Relaxed structures from a DFT study of N on Te's site beside a vacancy of Te in the same plane in free-standing monolayer 2H-MoTe2

They can include metastable forms and reference structures, such as a clean host or a free molecule. Learned potentials proposed many of the starting structures, and made any amorphous part.

A slab (Mo36NTe70, charge -2, net moment 1 μB), relaxed in HSE06:
107
Lattice="21.0747 0 0 -10.5374 18.2512 0 0 0 20" pbc="T T F"
Te 0.038 1.977 7.917
Te 17.584 2.038 8.341
Te -1.765 5.03 8.342
Te 1.784 5.038 8.297
Te 3.526 2.026 8.388
Te 15.757 5.07 8.358
Te -3.522 8.141 8.375
Te 0.004 8.126 8.369
Te -8.774 17.209 8.378
Te -5.242 17.226 8.424
Te 8.794 17.242 8.413
Te 7.034 2.026 8.469
Te 10.54 2.026 8.493
Te 14.058 2.024 8.476
Te 5.272 5.072 8.454
Te 8.774 5.065 8.516
Te 12.277 5.064 8.488
Te 3.502 8.085 8.494
Te 7.017 8.105 8.51
Te 10.525 8.105 8.508
Te 14.044 8.107 8.489
Te 5.267 11.143 8.514
Te 8.771 11.144 8.519
Te 12.29 11.147 8.495
Te -5.27 11.167 8.461
Te -1.748 11.166 8.469
Te 1.765 11.157 8.481
Te -7.018 14.189 8.469
Te -3.499 14.2 8.473
Te 0.015 14.201 8.487
Te 3.525 14.197 8.515
Te 7.028 14.195 8.493
Te 10.531 14.176 8.455
Te -1.739 17.238 8.493
Te 1.768 17.237 8.493
Te 5.284 17.242 8.457
Mo 0.038 0.225 10.049
Mo -1.481 2.872 9.98
Mo 1.543 2.93 10.018
Mo 0.028 6.018 10.046
Mo 17.513 6.067 10.084
Mo 17.594 0.062 10.189
Mo 5.254 3.052 10.221
Mo 15.865 3.089 10.184
Mo 3.47 5.996 10.218
Mo 14.071 6.05 10.244
Mo -5.243 9.135 10.229
Mo -1.757 9.095 10.2
Mo 1.718 9.105 10.234
Mo -5.263 15.227 10.244
Mo 8.814 15.222 10.238
Mo 12.271 15.21 10.22
Mo -7.028 18.238 10.166
Mo 10.553 0.005 10.28
Mo 8.775 3.022 10.282
Mo 12.299 3.04 10.27
Mo 6.995 6.073 10.286
Mo 10.54 6.081 10.293
Mo 5.258 9.104 10.29
Mo 8.773 9.11 10.302
Mo 12.286 9.121 10.28
Mo -7.018 12.167 10.264
Mo -3.518 12.172 10.253
Mo 0.011 12.17 10.265
Mo 3.511 12.155 10.291
Mo 7.019 12.176 10.296
Mo 10.541 12.177 10.278
Mo -1.748 15.204 10.27
Mo 1.758 15.217 10.285
Mo 5.297 15.24 10.277
Mo -3.529 18.248 10.251
Mo 3.544 18.245 10.261
N 0.002 2.031 10.882
Te 3.342 2.048 11.898
Te 17.804 2.193 11.909
Te 1.557 4.883 11.925
Te -0.048 7.952 11.947
Te -8.855 17.345 11.927
Te 8.888 17.391 11.928
Te 6.971 2.023 12.038
Te 14.14 2.056 12.004
Te 5.198 5.035 12.04
Te 15.916 5.055 12.003
Te -3.474 8.015 11.965
Te 3.445 8.03 12.012
Te 14.09 8.092 12.02
Te -5.254 11.137 12.041
Te -1.757 11.106 12.012
Te -7.04 14.229 12.022
Te -3.522 14.197 12.041
Te 10.547 14.232 12.044
Te -1.767 17.242 12.044
Te -5.318 17.264 12.016
Te 5.354 17.306 12.032
Te 10.55 2.029 12.066
Te 8.765 5.055 12.064
Te 12.33 5.063 12.057
Te 7.001 8.092 12.083
Te 10.545 8.105 12.082
Te 1.737 11.108 12.051
Te 5.259 11.139 12.077
Te 8.784 11.161 12.071
Te 12.305 11.158 12.059
Te 0.001 14.187 12.062
Te 3.533 14.209 12.058
Te 7.063 14.244 12.055
Te 1.787 17.252 12.062

A slab (Mo36NTe70, charge +1, net moment 2 μB), relaxed in HSE06:
107
Lattice="21.0747 0 0 -10.5374 18.2512 0 0 0 20" pbc="T T F"
Te -0.016 1.973 7.941
Te 17.568 2.022 8.32
Te -1.764 5.042 8.318
Te 3.497 2.045 8.417
Te 7.034 2.034 8.444
Te 1.734 5.084 8.364
Te 5.263 5.083 8.448
Te 15.803 5.095 8.378
Te -3.533 8.115 8.36
Te 0.018 8.096 8.363
Te -5.275 11.153 8.444
Te -7.019 14.189 8.45
Te -3.506 14.193 8.447
Te 10.536 14.178 8.422
Te -8.774 17.214 8.36
Te -5.255 17.236 8.415
Te 5.263 17.23 8.415
Te 8.774 17.229 8.374
Te 10.543 2.039 8.471
Te 14.066 2.041 8.456
Te 8.779 5.076 8.489
Te 12.292 5.079 8.462
Te 3.507 8.113 8.454
Te 7.022 8.112 8.482
Te 10.533 8.112 8.479
Te 14.048 8.115 8.465
Te -1.753 11.144 8.453
Te 1.764 11.146 8.455
Te 5.273 11.146 8.476
Te 8.778 11.146 8.477
Te 12.29 11.149 8.461
Te 0.007 14.195 8.457
Te 3.516 14.19 8.473
Te 7.027 14.189 8.453
Te -1.75 17.243 8.472
Te 1.762 17.242 8.462
Mo 0.014 0.184 10.045
Mo -1.515 2.895 9.974
Mo 1.457 2.938 10.06
Mo -3.468 6.103 10.105
Mo -0.072 6.058 10.09
Mo 7 0.015 10.236
Mo 14.085 0.001 10.232
Mo 17.582 0.033 10.161
Mo 5.266 3.053 10.221
Mo 12.311 3.06 10.249
Mo 15.896 3.092 10.173
Mo 3.477 6.073 10.225
Mo 14.08 6.072 10.234
Mo -1.752 9.035 10.176
Mo -5.232 9.114 10.225
Mo 1.725 9.092 10.228
Mo -3.525 12.158 10.232
Mo 0.011 12.156 10.239
Mo 10.541 12.178 10.247
Mo 14.049 12.16 10.242
Mo -5.264 15.225 10.227
Mo -1.756 15.197 10.245
Mo 5.289 15.232 10.238
Mo 8.81 15.23 10.204
Mo 12.265 15.227 10.199
Mo -7.054 18.238 10.168
Mo 10.552 0.012 10.254
Mo 8.772 3.038 10.261
Mo 6.999 6.083 10.266
Mo 10.55 6.088 10.269
Mo 5.257 9.113 10.265
Mo 8.778 9.122 10.272
Mo 12.294 9.131 10.258
Mo 3.513 12.151 10.257
Mo 7.028 12.175 10.259
Mo 1.757 15.214 10.252
N -0.032 2.018 10.859
Te 3.341 2.056 11.89
Te 17.784 2.131 11.866
Te 1.58 4.966 11.902
Te -8.865 17.332 11.93
Te 8.861 17.358 11.915
Te 6.99 2.027 12.038
Te 10.554 2.037 12.042
Te 14.139 2.06 11.985
Te 5.215 5.056 12.033
Te 8.775 5.068 12.047
Te 12.331 5.074 12.044
Te 15.927 5.081 11.97
Te -3.462 8.03 11.99
Te -0.048 7.992 11.974
Te 3.472 8.085 12.032
Te 14.08 8.106 12.019
Te -5.261 11.138 12.026
Te -1.757 11.087 11.981
Te 1.742 11.121 12.03
Te 5.269 11.153 12.049
Te 8.787 11.167 12.047
Te 12.298 11.165 12.043
Te -7.044 14.226 12
Te -3.522 14.19 12.023
Te 0 14.184 12.034
Te 3.529 14.204 12.028
Te 7.057 14.238 12.02
Te 10.541 14.23 12.018
Te -1.768 17.242 12.02
Te -5.317 17.26 12.005
Te 1.785 17.251 12.033
Te 5.331 17.28 12.007
Te 7.013 8.108 12.059
Te 10.546 8.115 12.058

A slab (Mo36NTe70, net moment 1 μB), relaxed in HSE06:
107
Lattice="21.0747 0 0 -10.5374 18.2512 0 0 0 20" pbc="T T F"
Te -0.001 1.996 7.934
Te -1.768 5.037 8.195
Te 3.532 2.025 8.342
Te 1.729 5.089 8.313
Te 14.049 2.029 8.444
Te 17.586 2.046 8.362
Te 5.249 5.089 8.446
Te 15.807 5.079 8.384
Te -3.526 8.105 8.356
Te 0.015 8.072 8.372
Te -1.744 11.146 8.441
Te -7.021 14.184 8.446
Te 10.531 14.184 8.44
Te -8.789 17.225 8.385
Te -5.245 17.223 8.407
Te 5.275 17.243 8.442
Te 8.786 17.246 8.386
Te 7.029 2.034 8.452
Te 10.539 2.035 8.477
Te 8.77 5.076 8.489
Te 12.287 5.074 8.474
Te 3.509 8.099 8.464
Te 7.018 8.112 8.494
Te 10.527 8.112 8.493
Te 14.042 8.112 8.456
Te -5.271 11.144 8.453
Te 1.769 11.144 8.461
Te 5.273 11.147 8.496
Te 8.773 11.149 8.493
Te 12.286 11.15 8.478
Te -3.502 14.187 8.454
Te 0.015 14.192 8.466
Te 3.525 14.192 8.487
Te 7.033 14.201 8.484
Te -1.741 17.236 8.464
Te 1.767 17.238 8.477
Mo -1.456 2.999 9.978
Mo 1.567 2.954 9.976
Mo 3.507 0.011 10.148
Mo -0.005 0.23 10.054
Mo -0.12 5.963 10.05
Mo -3.406 6.066 10.076
Mo 14.081 0.017 10.245
Mo 17.608 0.039 10.179
Mo 5.222 3.049 10.197
Mo 15.848 3.071 10.18
Mo 3.435 6.036 10.21
Mo 14.083 6.085 10.23
Mo -5.243 9.091 10.219
Mo -1.755 9.05 10.165
Mo 1.73 9.085 10.221
Mo -3.509 12.147 10.232
Mo 0.009 12.149 10.241
Mo -7.02 12.164 10.247
Mo -5.271 15.218 10.224
Mo -1.75 15.202 10.246
Mo 12.275 15.215 10.205
Mo 8.822 15.255 10.225
Mo -3.527 18.248 10.228
Mo 10.545 0.006 10.259
Mo 8.77 3.041 10.261
Mo 12.313 3.046 10.254
Mo 6.992 6.077 10.267
Mo 10.537 6.083 10.275
Mo 5.252 9.108 10.275
Mo 8.775 9.124 10.286
Mo 12.3 9.123 10.265
Mo 3.511 12.154 10.271
Mo 7.03 12.175 10.279
Mo 10.534 12.181 10.263
Mo 1.764 15.209 10.263
Mo 5.285 15.239 10.259
N -0.025 2.093 10.826
Te 17.795 2.182 11.84
Te 3.334 2.057 11.886
Te 1.514 4.893 11.883
Te 15.95 5.082 11.946
Te -0.058 7.93 11.924
Te -8.853 17.353 11.901
Te 8.875 17.39 11.948
Te 6.964 2.029 12.01
Te 10.544 2.035 12.043
Te 14.12 2.057 12.012
Te 5.183 5.041 12.014
Te 12.334 5.073 12.037
Te -3.441 8.001 11.969
Te 3.454 8.049 12.021
Te 14.087 8.099 12.028
Te -5.251 11.12 12.017
Te -1.75 11.076 11.986
Te 1.736 11.103 12.032
Te 12.303 11.162 12.045
Te -7.037 14.223 12.01
Te -3.521 14.184 12.016
Te -0.001 14.177 12.036
Te 3.529 14.203 12.046
Te 7.063 14.249 12.033
Te 10.55 14.238 12.031
Te -1.77 17.239 12.026
Te -5.316 17.263 11.993
Te 1.781 17.251 12.038
Te 5.339 17.298 12.017
Te 8.761 5.063 12.052
Te 7.004 8.097 12.066
Te 10.546 8.109 12.063
Te 5.263 11.146 12.061
Te 8.786 11.165 12.066

A slab (Mo36NTe70, charge -1), relaxed in HSE06:
107
Lattice="21.0747 0 0 -10.5374 18.2512 0 0 0 20" pbc="T T F"
Te -0.001 1.983 7.923
Te -1.768 5 8.191
Te 17.588 2.042 8.344
Te 1.713 5.085 8.336
Te 3.523 2.034 8.354
Te 14.061 2.038 8.448
Te 5.251 5.087 8.449
Te 15.823 5.105 8.405
Te -3.521 8.075 8.395
Te 0.008 8.068 8.385
Te -1.749 11.149 8.447
Te -8.792 17.224 8.393
Te -5.252 17.227 8.417
Te 5.279 17.243 8.442
Te 8.792 17.244 8.393
Te 7.027 2.034 8.461
Te 10.542 2.036 8.483
Te 8.773 5.076 8.502
Te 12.294 5.078 8.485
Te 3.507 8.096 8.474
Te 7.016 8.112 8.51
Te 10.529 8.112 8.509
Te 14.04 8.114 8.47
Te -5.269 11.136 8.47
Te 1.764 11.138 8.478
Te 5.27 11.146 8.508
Te 8.773 11.147 8.51
Te 12.288 11.148 8.495
Te -7.023 14.182 8.46
Te -3.505 14.188 8.467
Te 0.014 14.192 8.476
Te 3.524 14.191 8.497
Te 7.033 14.199 8.492
Te 10.532 14.179 8.452
Te -1.744 17.237 8.473
Te 1.77 17.24 8.484
Mo 1.549 2.949 9.984
Mo -1.464 2.962 9.959
Mo 0 0.244 10.056
Mo -3.358 6.019 10.093
Mo -0.166 5.976 10.063
Mo 3.502 0.013 10.157
Mo 14.088 0.017 10.245
Mo 17.604 0.042 10.175
Mo 5.226 3.057 10.204
Mo 15.858 3.099 10.169
Mo 3.452 6.038 10.215
Mo 14.082 6.094 10.242
Mo -5.246 9.084 10.235
Mo -1.752 9.066 10.176
Mo 1.727 9.074 10.232
Mo -3.507 12.148 10.244
Mo -5.274 15.222 10.236
Mo 8.822 15.244 10.233
Mo 12.273 15.21 10.218
Mo -3.53 18.248 10.236
Mo 10.545 0.007 10.264
Mo 8.773 3.037 10.268
Mo 12.317 3.043 10.258
Mo 6.991 6.073 10.277
Mo 10.541 6.082 10.287
Mo 5.247 9.109 10.287
Mo 8.775 9.122 10.3
Mo 12.301 9.123 10.282
Mo -7.016 12.163 10.263
Mo 0.001 12.151 10.251
Mo 3.509 12.155 10.282
Mo 7.026 12.175 10.291
Mo 10.535 12.179 10.278
Mo -1.75 15.204 10.255
Mo 1.763 15.21 10.27
Mo 5.286 15.242 10.265
N -0.02 2.088 10.856
Te 17.811 2.198 11.837
Te 3.322 2.068 11.89
Te 1.502 4.901 11.88
Te -0.075 7.928 11.943
Te -8.862 17.359 11.912
Te 8.877 17.396 11.943
Te 6.962 2.03 12.016
Te 10.551 2.035 12.047
Te 14.144 2.068 12.003
Te 5.182 5.04 12.027
Te 12.341 5.067 12.046
Te 15.969 5.084 11.955
Te -3.426 7.976 11.969
Te 3.449 8.041 12.032
Te 14.087 8.096 12.047
Te -5.245 11.114 12.03
Te -1.753 11.078 12.001
Te 1.731 11.097 12.037
Te -7.038 14.226 12.022
Te -3.522 14.188 12.024
Te -0.001 14.18 12.043
Te 10.548 14.238 12.042
Te 7.061 14.252 12.042
Te -1.77 17.242 12.031
Te -5.322 17.269 12
Te 1.787 17.257 12.039
Te 5.346 17.308 12.018
Te 8.763 5.06 12.058
Te 7 8.094 12.075
Te 10.546 8.106 12.077
Te 5.259 11.146 12.072
Te 8.784 11.165 12.077
Te 12.305 11.163 12.059
Te 3.529 14.207 12.051

A slab (Mo36NTe70, charge -2, net moment 1 μB), relaxed in HSE06:
107
Lattice="21.0747 0 0 -10.5374 18.2512 0 0 0 20" pbc="T T F"
Te 0.046 1.959 7.91
Te 17.572 2.018 8.317
Te -1.754 5.023 8.3
Te 0.008 8.152 8.35
Te 3.514 2.036 8.394
Te 1.736 5.038 8.365
Te 15.805 5.084 8.392
Te -3.518 8.131 8.382
Te -8.778 17.205 8.39
Te -5.253 17.235 8.436
Te 8.787 17.225 8.409
Te 7.025 2.035 8.484
Te 10.544 2.036 8.504
Te 14.074 2.037 8.49
Te 5.256 5.079 8.468
Te 8.773 5.071 8.527
Te 12.291 5.071 8.498
Te 3.494 8.09 8.5
Te 7.009 8.106 8.525
Te 10.528 8.105 8.52
Te 14.048 8.107 8.495
Te 5.263 11.143 8.518
Te 8.768 11.139 8.525
Te 12.29 11.144 8.504
Te -5.27 11.161 8.472
Te -1.751 11.179 8.472
Te 1.765 11.165 8.489
Te -7.018 14.186 8.473
Te -3.504 14.209 8.479
Te 0.012 14.212 8.49
Te 3.521 14.2 8.518
Te 7.023 14.187 8.495
Te 10.531 14.168 8.46
Te -1.744 17.249 8.499
Te 1.767 17.246 8.498
Te 5.277 17.238 8.458
Mo -1.531 2.866 9.948
Mo 0.016 0.221 10.049
Mo 1.522 2.885 10.04
Mo -3.459 6.085 10.1
Mo -0.08 6.114 10.057
Mo 3.503 0.002 10.177
Mo 17.589 0.06 10.185
Mo 5.242 3.061 10.234
Mo 15.904 3.083 10.193
Mo 3.467 6.024 10.234
Mo -5.236 9.121 10.239
Mo -1.752 9.094 10.194
Mo 1.704 9.109 10.242
Mo 8.807 15.207 10.24
Mo 12.272 15.195 10.227
Mo 7.004 0.002 10.26
Mo 10.552 0.012 10.287
Mo 14.084 -0.002 10.266
Mo 8.775 3.03 10.292
Mo 12.311 3.05 10.28
Mo 6.989 6.072 10.297
Mo 10.547 6.08 10.304
Mo 14.083 6.064 10.254
Mo 5.244 9.114 10.3
Mo 8.772 9.112 10.312
Mo 12.295 9.121 10.291
Mo -7.016 12.165 10.272
Mo -3.519 12.176 10.257
Mo 0.008 12.181 10.267
Mo 3.511 12.161 10.296
Mo 7.015 12.172 10.302
Mo 10.537 12.17 10.286
Mo -5.269 15.229 10.252
Mo -1.75 15.212 10.275
Mo 1.757 15.223 10.289
Mo 5.294 15.237 10.279
N -0.024 2.003 10.875
Te 3.335 2.056 11.924
Te 17.817 2.169 11.922
Te 1.509 4.909 11.885
Te -8.868 17.34 11.926
Te 8.877 17.378 11.93
Te 6.966 2.03 12.046
Te 14.158 2.064 12.007
Te 15.961 5.071 11.986
Te -3.444 8.023 11.983
Te -0.069 7.993 11.987
Te 3.435 8.045 12.03
Te 14.096 8.094 12.037
Te -5.251 11.134 12.045
Te -1.758 11.112 12.008
Te -7.04 14.226 12.032
Te -3.524 14.203 12.045
Te 10.544 14.226 12.05
Te -5.327 17.269 12.023
Te 5.355 17.304 12.032
Te 10.555 2.036 12.073
Te 5.187 5.042 12.054
Te 8.765 5.06 12.075
Te 12.343 5.068 12.068
Te 6.994 8.095 12.089
Te 10.547 8.106 12.09
Te 1.733 11.118 12.053
Te 5.255 11.145 12.087
Te 8.781 11.159 12.081
Te 12.305 11.158 12.067
Te -0.001 14.196 12.066
Te 3.53 14.214 12.063
Te 7.058 14.24 12.061
Te -1.769 17.249 12.051
Te 1.788 17.259 12.066

A slab (Mo36NTe70, charge +1), relaxed in rev-vdW-DF2:
107
Lattice="21.2289 0 0 -10.6145 18.3848 0 0 0 20" pbc="T T F"
Te -0.01 2.029 7.9
Te -1.795 5.107 8.088
Te 3.551 2.044 8.343
Te 17.718 2.057 8.297
Te 1.728 5.133 8.309
Te 0.011 8.146 8.331
Te -3.558 8.155 8.342
Te 7.087 2.052 8.437
Te 14.174 2.059 8.439
Te 5.282 5.124 8.439
Te 15.938 5.141 8.351
Te 3.535 8.161 8.437
Te 14.14 8.166 8.429
Te -5.314 11.229 8.42
Te -1.763 11.239 8.405
Te 1.779 11.23 8.433
Te -7.07 14.289 8.429
Te -3.53 14.298 8.431
Te 0.013 14.303 8.441
Te 10.603 14.289 8.42
Te -8.849 17.355 8.374
Te -5.285 17.357 8.391
Te -1.755 17.371 8.447
Te 5.307 17.365 8.411
Te 8.841 17.369 8.386
Te 10.623 2.058 8.46
Te 8.834 5.116 8.476
Te 12.381 5.116 8.45
Te 7.069 8.168 8.475
Te 10.602 8.169 8.473
Te 5.308 11.222 8.475
Te 8.837 11.227 8.472
Te 12.374 11.229 8.456
Te 3.546 14.298 8.466
Te 7.072 14.291 8.456
Te 1.779 17.373 8.451
Mo -1.554 3.104 9.92
Mo 1.539 2.965 9.998
Mo -0.174 6.014 10.027
Mo -0.009 0.246 10.073
Mo -3.399 6.059 10.059
Mo -1.766 9.126 10.147
Mo 3.53 0.012 10.162
Mo 7.058 0.004 10.237
Mo 14.191 0.012 10.243
Mo 17.714 0.068 10.176
Mo 5.269 3.07 10.213
Mo 16.046 3.109 10.159
Mo 3.437 6.093 10.219
Mo 14.196 6.121 10.23
Mo -5.29 9.164 10.212
Mo 1.74 9.151 10.214
Mo -3.54 12.237 10.227
Mo 0.003 12.241 10.236
Mo -7.071 12.251 10.247
Mo -5.31 15.335 10.23
Mo -1.765 15.317 10.248
Mo 12.364 15.329 10.212
Mo 8.863 15.351 10.231
Mo 10.627 0.013 10.263
Mo 8.838 3.066 10.27
Mo 12.412 3.082 10.259
Mo 7.039 6.125 10.279
Mo 10.622 6.129 10.282
Mo 5.287 9.166 10.279
Mo 8.836 9.19 10.291
Mo 12.389 9.186 10.267
Mo 3.533 12.243 10.271
Mo 7.078 12.259 10.282
Mo 10.61 12.27 10.266
Mo 1.773 15.328 10.263
Mo 5.327 15.352 10.259
N -0.06 2.109 10.775
Te 3.356 2.079 11.914
Te 17.976 2.218 11.878
Te 1.473 4.961 11.89
Te -0.072 7.995 11.938
Te -8.917 17.472 11.93
Te 7.027 2.045 12.049
Te 14.269 2.091 12.009
Te 5.212 5.084 12.047
Te 16.103 5.122 11.966
Te -3.465 8.043 11.954
Te -5.289 11.199 12.042
Te -1.769 11.155 12.003
Te -7.085 14.322 12.036
Te -3.545 14.286 12.04
Te -5.352 17.389 12.029
Te 5.372 17.43 12.046
Te 8.909 17.505 11.952
Te 10.635 2.056 12.072
Te 8.83 5.104 12.083
Te 12.436 5.113 12.071
Te 3.468 8.119 12.053
Te 7.053 8.159 12.1
Te 10.624 8.17 12.092
Te 14.192 8.155 12.051
Te 1.741 11.184 12.051
Te 5.295 11.224 12.087
Te 8.849 11.245 12.094
Te 12.394 11.241 12.07
Te -0.002 14.282 12.058
Te 3.55 14.309 12.067
Te 7.098 14.339 12.066
Te 10.619 14.339 12.059
Te -1.779 17.369 12.053
Te 1.799 17.384 12.064

A slab (Mo36NTe70, net moment 1 μB), relaxed in rev-vdW-DF2:
107
Lattice="21.2289 0 0 -10.6145 18.3848 0 0 0 20" pbc="T T F"
Te -0.004 2.016 7.899
Te -1.789 5.081 8.12
Te 3.55 2.046 8.34
Te 17.718 2.058 8.309
Te 1.727 5.125 8.312
Te 0.01 8.14 8.345
Te 7.082 2.051 8.443
Te 14.169 2.057 8.434
Te 5.283 5.122 8.439
Te 15.938 5.139 8.368
Te -3.552 8.149 8.355
Te 3.532 8.157 8.447
Te 14.142 8.168 8.441
Te -5.311 11.226 8.435
Te -1.762 11.236 8.415
Te 1.779 11.227 8.443
Te -7.072 14.288 8.434
Te -3.531 14.297 8.439
Te 0.014 14.302 8.448
Te 10.607 14.285 8.428
Te -8.853 17.352 8.375
Te -5.289 17.356 8.398
Te 5.314 17.369 8.417
Te 8.85 17.368 8.377
Te 10.622 2.056 8.466
Te 8.834 5.114 8.482
Te 12.382 5.115 8.459
Te 7.067 8.168 8.485
Te 10.603 8.169 8.484
Te 5.308 11.224 8.482
Te 8.837 11.226 8.481
Te 12.376 11.229 8.467
Te 3.549 14.298 8.471
Te 7.078 14.297 8.463
Te -1.755 17.37 8.451
Te 1.782 17.371 8.457
Mo -1.516 3.055 9.934
Mo 1.55 2.966 9.995
Mo -0.173 6.019 10.042
Mo -0.007 0.246 10.065
Mo -3.39 6.066 10.075
Mo 3.527 0.015 10.163
Mo 7.06 0.001 10.24
Mo 14.191 0.017 10.246
Mo 17.729 0.057 10.174
Mo 5.264 3.07 10.214
Mo 16.013 3.109 10.166
Mo 3.451 6.085 10.221
Mo 14.19 6.126 10.239
Mo -1.766 9.129 10.16
Mo -5.285 9.159 10.224
Mo 1.737 9.151 10.223
Mo -3.536 12.238 10.236
Mo 0.003 12.241 10.243
Mo -5.312 15.333 10.235
Mo 12.366 15.325 10.217
Mo 8.873 15.355 10.233
Mo 10.626 0.009 10.266
Mo 8.836 3.064 10.274
Mo 12.413 3.076 10.262
Mo 7.04 6.12 10.283
Mo 10.619 6.125 10.289
Mo 5.284 9.17 10.285
Mo 8.836 9.189 10.299
Mo 12.391 9.187 10.277
Mo 3.532 12.245 10.276
Mo -7.069 12.253 10.257
Mo 7.078 12.262 10.288
Mo 10.61 12.267 10.274
Mo -1.764 15.318 10.253
Mo 1.776 15.327 10.267
Mo 5.327 15.353 10.263
N -0.039 2.105 10.822
Te 3.349 2.08 11.92
Te 17.968 2.218 11.869
Te 1.484 4.947 11.898
Te -0.073 7.991 11.949
Te -8.925 17.479 11.933
Te 7.02 2.045 12.049
Te 14.262 2.086 12.021
Te 16.097 5.12 11.97
Te -3.458 8.042 11.972
Te -5.286 11.199 12.047
Te -1.766 11.157 12.012
Te -7.087 14.326 12.044
Te -3.546 14.289 12.044
Te -5.358 17.392 12.028
Te 5.383 17.434 12.042
Te 8.926 17.514 11.961
Te 10.633 2.053 12.073
Te 5.212 5.08 12.051
Te 8.828 5.1 12.088
Te 12.434 5.109 12.074
Te 3.467 8.111 12.054
Te 7.05 8.156 12.101
Te 10.624 8.168 12.098
Te 14.193 8.155 12.061
Te 1.742 11.184 12.056
Te 5.295 11.226 12.091
Te 8.848 11.246 12.099
Te 12.395 11.242 12.077
Te 0 14.284 12.061
Te 3.554 14.311 12.071
Te 7.106 14.348 12.067
Te 10.622 14.34 12.062
Te -1.78 17.368 12.057
Te 1.802 17.384 12.065

A slab (Mo36NTe70, charge -1), relaxed in rev-vdW-DF2:
107
Lattice="21.2289 0 0 -10.6145 18.3848 0 0 0 20" pbc="T T F"
Te 0.004 2.001 7.895
Te -1.787 5.048 8.148
Te 3.55 2.051 8.337
Te 17.717 2.06 8.315
Te 1.724 5.12 8.317
Te 7.079 2.05 8.446
Te 14.168 2.055 8.433
Te 5.286 5.121 8.436
Te 15.938 5.143 8.386
Te -3.547 8.141 8.372
Te 0.006 8.133 8.362
Te -5.308 11.223 8.448
Te -1.762 11.235 8.425
Te -7.073 14.288 8.44
Te -3.531 14.296 8.448
Te 10.609 14.284 8.436
Te -8.857 17.349 8.375
Te -5.292 17.357 8.403
Te 5.32 17.372 8.425
Te 8.858 17.368 8.375
Te 10.621 2.053 8.471
Te 8.835 5.113 8.489
Te 12.383 5.115 8.469
Te 3.529 8.154 8.457
Te 7.064 8.169 8.495
Te 10.604 8.17 8.495
Te 14.143 8.173 8.451
Te 1.777 11.224 8.455
Te 5.307 11.227 8.492
Te 8.836 11.228 8.493
Te 12.377 11.23 8.478
Te 0.014 14.301 8.458
Te 3.55 14.298 8.479
Te 7.081 14.302 8.473
Te -1.756 17.368 8.456
Te 1.784 17.37 8.466
Mo -1.486 3.002 9.945
Mo 1.559 2.967 9.99
Mo 0.001 0.25 10.062
Mo -0.18 6.021 10.059
Mo -3.376 6.065 10.091
Mo 3.524 0.017 10.162
Mo 7.061 -0.001 10.243
Mo 17.737 0.053 10.175
Mo 5.264 3.073 10.214
Mo 15.988 3.116 10.172
Mo 3.466 6.078 10.222
Mo 14.185 6.135 10.247
Mo -1.767 9.137 10.175
Mo 1.734 9.147 10.233
Mo -5.283 9.157 10.235
Mo -3.532 12.24 10.246
Mo -5.313 15.334 10.241
Mo 12.368 15.322 10.223
Mo 8.879 15.355 10.239
Mo 10.625 0.007 10.271
Mo 14.192 0.018 10.251
Mo 8.836 3.06 10.278
Mo 12.412 3.069 10.266
Mo 7.039 6.116 10.287
Mo 10.618 6.124 10.296
Mo 5.28 9.173 10.293
Mo 8.835 9.189 10.307
Mo 12.392 9.19 10.287
Mo 0.001 12.242 10.253
Mo 3.531 12.247 10.286
Mo -7.067 12.255 10.266
Mo 7.076 12.265 10.297
Mo 10.611 12.267 10.283
Mo -1.763 15.319 10.26
Mo 1.777 15.326 10.275
Mo 5.326 15.354 10.27
N -0.021 2.099 10.862
Te 3.343 2.084 11.922
Te 17.965 2.226 11.864
Te 1.494 4.936 11.903
Te -8.928 17.485 11.939
Te 7.013 2.045 12.05
Te 14.258 2.085 12.03
Te 16.093 5.123 11.977
Te -3.453 8.039 11.99
Te -0.077 7.986 11.963
Te -1.766 11.161 12.025
Te -5.364 17.398 12.027
Te 5.392 17.44 12.043
Te 8.941 17.523 11.966
Te 10.631 2.05 12.077
Te 5.213 5.076 12.057
Te 8.826 5.097 12.091
Te 12.433 5.105 12.078
Te 3.466 8.1 12.058
Te 7.047 8.153 12.105
Te 10.623 8.167 12.105
Te 14.194 8.157 12.072
Te -5.283 11.199 12.055
Te 1.742 11.181 12.064
Te 5.294 11.228 12.099
Te 8.847 11.247 12.105
Te 12.395 11.245 12.086
Te -7.088 14.33 12.052
Te -3.547 14.293 12.051
Te 0 14.285 12.068
Te 3.555 14.314 12.078
Te 10.624 14.343 12.068
Te 7.11 14.355 12.072
Te -1.782 17.37 12.061
Te 1.804 17.385 12.069
